Relaxed surfaces of MnFe (R-3m)

Miller indices refer to the conventional cell with roughly a = 2.6 Å, c = 12.8 Å. A slab's termination, or an adsorbate's site, needn't be the most stable one. Unless it was free, the lattice is the bulk crystal's, which may come from another functional.

A (01-12) slab (12 Fe and 12 Mn atoms, net moment 54.7 μB), relaxed in r2SCAN:
24
Lattice="4.6655 0 0 0 5.2634 0 0 0 25.0286" pbc="T T F"
Mn 2.138 1.32 6.894
Mn 2.138 3.944 6.894
Fe 4.352 0 7.343
Fe 4.408 2.632 7.378
Mn 1.498 0 9.179
Mn 1.509 2.632 9.225
Fe 3.787 1.307 9.385
Fe 3.787 3.956 9.385
Mn 0.752 1.313 11.419
Mn 0.752 3.951 11.419
Fe 3.064 0 11.46
Fe 3.053 2.632 11.479
Mn 4.615 0 13.595
Fe 2.293 1.324 13.584
Mn 4.619 2.632 13.604
Fe 2.293 3.94 13.584
Fe 1.542 0 15.682
Fe 1.532 2.632 15.708
Mn 3.814 1.301 15.803
Mn 3.814 3.962 15.803
Fe 0.873 1.242 17.702
Fe 0.873 4.021 17.702
Mn 3.173 2.632 17.985
Mn 3.142 0 18.156

A (0001) slab (12 Fe and 12 Mn atoms, net moment 54.4 μB), relaxed in r2SCAN with the first 8 atoms held:
24
Lattice="5.2634 0 0 2.6317 4.5792 0 0 0 25.2425" pbc="T T F"
Fe 2.632 1.727 11.52
Fe 5.263 1.732 11.546
Fe 3.957 4.019 11.533
Fe 6.57 4.019 11.533
Mn 2.632 0.244 13.723
Mn 5.263 0.244 13.723
Mn 3.948 2.533 13.723
Mn 6.579 2.533 13.723
Fe 2.632 0.202 7.149
Fe 3.896 2.434 7.199
Fe 6.63 2.434 7.199
Fe 5.263 0.126 7.283
Mn 5.263 3.236 9.249
Mn 1.313 0.947 9.332
Mn 3.95 0.947 9.332
Mn 2.632 3.234 9.417
Fe 1.324 1.022 15.927
Fe 3.939 1.022 15.927
Fe 2.632 3.3 15.872
Fe 5.263 3.319 15.924
Mn 2.632 1.81 18.114
Mn 5.263 1.804 18.14
Mn 3.924 4.076 18.073
Mn 6.603 4.076 18.073

A (10-14) slab (12 Fe and 12 Mn atoms, net moment 55.5 μB), relaxed in r2SCAN:
24
Lattice="5.2634 0 0 2.6317 5.2927 0 0 0 23.763" pbc="T T F"
Mn 1.323 1.282 7.089
Mn 3.94 1.282 7.089
Fe 3.92 3.973 7.335
Fe 6.607 3.973 7.335
Mn 2.632 2.538 9.034
Fe 5.263 5.24 9.036
Fe 2.632 5.252 9.035
Mn 5.263 2.542 9.056
Fe 1.33 1.206 10.943
Fe 3.933 1.206 10.943
Mn 3.946 3.863 10.917
Mn 6.581 3.863 10.917
Fe 2.632 2.491 12.811
Fe 5.263 2.476 12.807
Mn 2.632 5.146 12.834
Mn 5.263 5.132 12.849
Mn 1.316 1.177 14.732
Mn 3.947 1.177 14.732
Fe 3.959 3.725 14.688
Fe 6.568 3.725 14.688
Fe 2.632 5.011 16.422
Fe 5.263 5.059 16.365
Mn 2.632 2.422 16.68
Mn 5.263 2.456 16.716

A (11-20) slab (16 Fe and 16 Mn atoms, net moment 73.9 μB), relaxed in r2SCAN:
32
Lattice="4.6655 0 0 -1.5097 8.5975 0 0 0 23.5004" pbc="T T F"
Mn 0 0 7.022
Mn 1.578 4.299 7.09
Fe 3.108 2.139 7.346
Fe 0.048 6.459 7.346
Fe 2.333 0 8.447
Mn 0.792 2.145 8.395
Mn 2.364 6.452 8.395
Fe -0.755 4.299 8.542
Mn 0 0 9.735
Fe 3.112 2.14 9.801
Mn 1.578 4.299 9.75
Fe 0.044 6.457 9.801
Fe 2.333 0 11.093
Mn 0.769 2.157 11.097
Fe -0.755 4.299 11.08
Mn 2.387 6.441 11.097
Mn 0 0 12.417
Fe 3.091 2.142 12.396
Mn 1.578 4.299 12.396
Fe 0.065 6.455 12.396
Fe -0.755 4.299 13.623
Fe 2.333 0 13.67
Mn 0.763 2.132 13.79
Mn 2.393 6.466 13.79
Fe 3.122 2.162 14.997
Mn 1.578 4.299 15.009
Fe 0.034 6.436 14.997
Mn 0 0 15.155
Fe 2.333 0 16.104
Fe -0.755 4.299 16.081
Mn 0.913 2.202 16.499
Mn 2.243 6.396 16.499
